Relaxed structures from a DFT study of WSi2 (I4/mmm); C11b structure, under a constant hydrostatic pressure of 8 GPa, in tension along [100]

They can include metastable forms, forms that only their symmetry keeps from distorting, and reference structures, such as a clean host or a free molecule. Many lattices were held, and may come from another functional.

The crystal (WSi2), relaxed in r2SCAN with its tensile strain held at 1% and its other strains free, under a hydrostatic pressure of 8 GPa:
{"group": "Immm", "cell": {"a": 3.166, "b": 3.206, "c": 7.72}, "sites": [["Si", "4i", 0, 0, 0.3344], ["W", "2a", 0, 0, 0]]}

The crystal (WSi2), relaxed in r2SCAN with its tensile strain held at 2.5% and its other strains free, under a hydrostatic pressure of 8 GPa:
{"group": "Immm", "cell": {"a": 3.154, "b": 3.253, "c": 7.706}, "sites": [["Si", "4i", 0, 0, 0.3346], ["W", "2a", 0, 0, 0]]}

The crystal (WSi2), relaxed in r2SCAN with its tensile strain held at 5% and its other strains free, under a hydrostatic pressure of 8 GPa:
{"group": "Immm", "cell": {"a": 3.133, "b": 3.333, "c": 7.682}, "sites": [["Si", "4i", 0, 0, 0.3348], ["W", "2a", 0, 0, 0]]}

The crystal (WSi2), relaxed in r2SCAN with its tensile strain held at 7.5% and its other strains free, under a hydrostatic pressure of 8 GPa:
{"group": "Immm", "cell": {"a": 3.115, "b": 3.412, "c": 7.656}, "sites": [["Si", "4i", 0, 0, 0.3351], ["W", "2a", 0, 0, 0]]}

The crystal (WSi2), relaxed in r2SCAN with its tensile strain held at 10% and its other strains free, under a hydrostatic pressure of 8 GPa:
{"group": "Immm", "cell": {"a": 3.096, "b": 3.491, "c": 7.633}, "sites": [["Si", "4i", 0, 0, 0.3355], ["W", "2a", 0, 0, 0]]}

The crystal (WSi2), relaxed in r2SCAN with its tensile strain held at 12.5% and its other strains free, under a hydrostatic pressure of 8 GPa:
{"group": "Immm", "cell": {"a": 3.074, "b": 3.571, "c": 7.619}, "sites": [["Si", "4i", 0, 0, 0.3358], ["W", "2a", 0, 0, 0]]}

The crystal (WSi2), relaxed in r2SCAN with its tensile strain held at 17.5% and its other strains free, under a hydrostatic pressure of 8 GPa:
{"group": "Immm", "cell": {"a": 2.98, "b": 3.729, "c": 7.601}, "sites": [["Si", "4i", 0, 0, 0.3375], ["W", "2a", 0, 0, 0]]}

The crystal (WSi2), relaxed in r2SCAN with its tensile strain held at 16.25% and its other strains free, under a hydrostatic pressure of 8 GPa:
{"group": "Immm", "cell": {"a": 3.023, "b": 3.69, "c": 7.597}, "sites": [["Si", "4i", 0, 0, 0.3368], ["W", "2a", 0, 0, 0]]}

The crystal (WSi2), relaxed in r2SCAN with its tensile strain held at 15% and its other strains free, under a hydrostatic pressure of 8 GPa:
{"group": "Immm", "cell": {"a": 3.046, "b": 3.65, "c": 7.602}, "sites": [["Si", "4i", 0, 0, 0.3364], ["W", "2a", 0, 0, 0]]}

The crystal (WSi2), relaxed in PBEsol with its tensile strain held at 1% and its other strains free, under a hydrostatic pressure of 8 GPa:
{"group": "Immm", "cell": {"a": 3.158, "b": 3.198, "c": 7.734}, "sites": [["Si", "4i", 0, 0, 0.3341], ["W", "2a", 0, 0, 0]]}

The crystal (WSi2), relaxed in PBEsol with its tensile strain held at 2.5% and its other strains free, under a hydrostatic pressure of 8 GPa:
{"group": "Immm", "cell": {"a": 3.145, "b": 3.246, "c": 7.719}, "sites": [["Si", "4i", 0, 0, 0.3343], ["W", "2a", 0, 0, 0]]}

The crystal (WSi2), relaxed in PBEsol with its tensile strain held at 5% and its other strains free, under a hydrostatic pressure of 8 GPa:
{"group": "Immm", "cell": {"a": 3.122, "b": 3.325, "c": 7.695}, "sites": [["Si", "4i", 0, 0, 0.3345], ["W", "2a", 0, 0, 0]]}

The crystal (WSi2), relaxed in PBEsol with its tensile strain held at 7.5% and its other strains free, under a hydrostatic pressure of 8 GPa:
{"group": "Immm", "cell": {"a": 3.101, "b": 3.404, "c": 7.674}, "sites": [["Si", "4i", 0, 0, 0.3348], ["W", "2a", 0, 0, 0]]}

The crystal (WSi2), relaxed in PBEsol with its tensile strain held at 10% and its other strains free, under a hydrostatic pressure of 8 GPa:
{"group": "Immm", "cell": {"a": 3.079, "b": 3.483, "c": 7.652}, "sites": [["Si", "4i", 0, 0, 0.3351], ["W", "2a", 0, 0, 0]]}

The crystal (WSi2), relaxed in PBEsol with its tensile strain held at 12.5% and its other strains free, under a hydrostatic pressure of 8 GPa:
{"group": "Immm", "cell": {"a": 3.058, "b": 3.563, "c": 7.628}, "sites": [["Si", "4i", 0, 0, 0.3355], ["W", "2a", 0, 0, 0]]}

The crystal (WSi2), relaxed in PBEsol with its tensile strain held at 15% and its other strains free, under a hydrostatic pressure of 8 GPa:
{"group": "Immm", "cell": {"a": 3.021, "b": 3.642, "c": 7.615}, "sites": [["Si", "4i", 0, 0, 0.3362], ["W", "2a", 0, 0, 0]]}

The crystal (WSi2), relaxed in PBEsol with its tensile strain held at 13.75% and its other strains free, under a hydrostatic pressure of 8 GPa:
{"group": "Immm", "cell": {"a": 3.038, "b": 3.602, "c": 7.622}, "sites": [["Si", "4i", 0, 0, 0.3358], ["W", "2a", 0, 0, 0]]}

The crystal (WSi2), relaxed in PBEsol with its tensile strain held at 17.5% and its other strains free, under a hydrostatic pressure of 8 GPa:
{"group": "Immm", "cell": {"a": 2.938, "b": 3.721, "c": 7.621}, "sites": [["Si", "4i", 0, 0, 0.3376], ["W", "2a", 0, 0, 0]]}

The crystal (WSi2), relaxed in PBEsol with its tensile strain held at 16.25% and its other strains free, under a hydrostatic pressure of 8 GPa:
{"group": "Immm", "cell": {"a": 2.985, "b": 3.681, "c": 7.613}, "sites": [["Si", "4i", 0, 0, 0.3369], ["W", "2a", 0, 0, 0]]}

The crystal (WSi2), relaxed in PBEsol with its tensile strain held at 15.62% and its other strains free, under a hydrostatic pressure of 8 GPa:
{"group": "Immm", "cell": {"a": 3.002, "b": 3.661, "c": 7.614}, "sites": [["Si", "4i", 0, 0, 0.3366], ["W", "2a", 0, 0, 0]]}

The crystal (WSi2), relaxed in PBEsol with its tensile strain held at 14.44% and its other strains free, under a hydrostatic pressure of 8 GPa:
{"group": "Immm", "cell": {"a": 3.028, "b": 3.624, "c": 7.618}, "sites": [["Si", "4i", 0, 0, 0.336], ["W", "2a", 0, 0, 0]]}

The crystal (WSi2), relaxed in RPBE with its tensile strain held at 1% and its other strains free, under a hydrostatic pressure of 8 GPa:
{"group": "Immm", "cell": {"a": 3.193, "b": 3.233, "c": 7.801}, "sites": [["Si", "4i", 0, 0, 0.3341], ["W", "2a", 0, 0, 0]]}

The crystal (WSi2), relaxed in RPBE with its tensile strain held at 2.5% and its other strains free, under a hydrostatic pressure of 8 GPa:
{"group": "Immm", "cell": {"a": 3.18, "b": 3.281, "c": 7.786}, "sites": [["Si", "4i", 0, 0, 0.3342], ["W", "2a", 0, 0, 0]]}

The crystal (WSi2), relaxed in RPBE with its tensile strain held at 5% and its other strains free, under a hydrostatic pressure of 8 GPa:
{"group": "Immm", "cell": {"a": 3.157, "b": 3.361, "c": 7.762}, "sites": [["Si", "4i", 0, 0, 0.3344], ["W", "2a", 0, 0, 0]]}

The crystal (WSi2), relaxed in RPBE with its tensile strain held at 7.5% and its other strains free, under a hydrostatic pressure of 8 GPa:
{"group": "Immm", "cell": {"a": 3.137, "b": 3.441, "c": 7.74}, "sites": [["Si", "4i", 0, 0, 0.3348], ["W", "2a", 0, 0, 0]]}

The crystal (WSi2), relaxed in RPBE with its tensile strain held at 10% and its other strains free, under a hydrostatic pressure of 8 GPa:
{"group": "Immm", "cell": {"a": 3.116, "b": 3.521, "c": 7.719}, "sites": [["Si", "4i", 0, 0, 0.3352], ["W", "2a", 0, 0, 0]]}

The crystal (WSi2), relaxed in RPBE with its tensile strain held at 12.5% and its other strains free, under a hydrostatic pressure of 8 GPa:
{"group": "Immm", "cell": {"a": 3.095, "b": 3.601, "c": 7.696}, "sites": [["Si", "4i", 0, 0, 0.3356], ["W", "2a", 0, 0, 0]]}

The crystal (WSi2), relaxed in RPBE with its tensile strain held at 13.75% and its other strains free, under a hydrostatic pressure of 8 GPa:
{"group": "Immm", "cell": {"a": 3.076, "b": 3.641, "c": 7.69}, "sites": [["Si", "4i", 0, 0, 0.3359], ["W", "2a", 0, 0, 0]]}

The crystal (WSi2), relaxed in RPBE with its tensile strain held at 17.5% and its other strains free, under a hydrostatic pressure of 8 GPa:
{"group": "Immm", "cell": {"a": 2.981, "b": 3.761, "c": 7.688}, "sites": [["Si", "4i", 0, 0, 0.3375], ["W", "2a", 0, 0, 0]]}

The crystal (WSi2), relaxed in RPBE with its tensile strain held at 16.25% and its other strains free, under a hydrostatic pressure of 8 GPa:
{"group": "Immm", "cell": {"a": 3.025, "b": 3.721, "c": 7.682}, "sites": [["Si", "4i", 0, 0, 0.3368], ["W", "2a", 0, 0, 0]]}

The crystal (WSi2), relaxed in RPBE with its tensile strain held at 15.62% and its other strains free, under a hydrostatic pressure of 8 GPa:
{"group": "Immm", "cell": {"a": 3.041, "b": 3.701, "c": 7.683}, "sites": [["Si", "4i", 0, 0, 0.3365], ["W", "2a", 0, 0, 0]]}

The crystal (WSi2), relaxed in RPBE with its tensile strain held at 15% and its other strains free, under a hydrostatic pressure of 8 GPa:
{"group": "Immm", "cell": {"a": 3.055, "b": 3.681, "c": 7.684}, "sites": [["Si", "4i", 0, 0, 0.3363], ["W", "2a", 0, 0, 0]]}

The crystal (WSi2), relaxed in RPBE with its tensile strain held at 14.5% and its other strains free, under a hydrostatic pressure of 8 GPa:
{"group": "Immm", "cell": {"a": 3.065, "b": 3.665, "c": 7.685}, "sites": [["Si", "4i", 0, 0, 0.3361], ["W", "2a", 0, 0, 0]]}
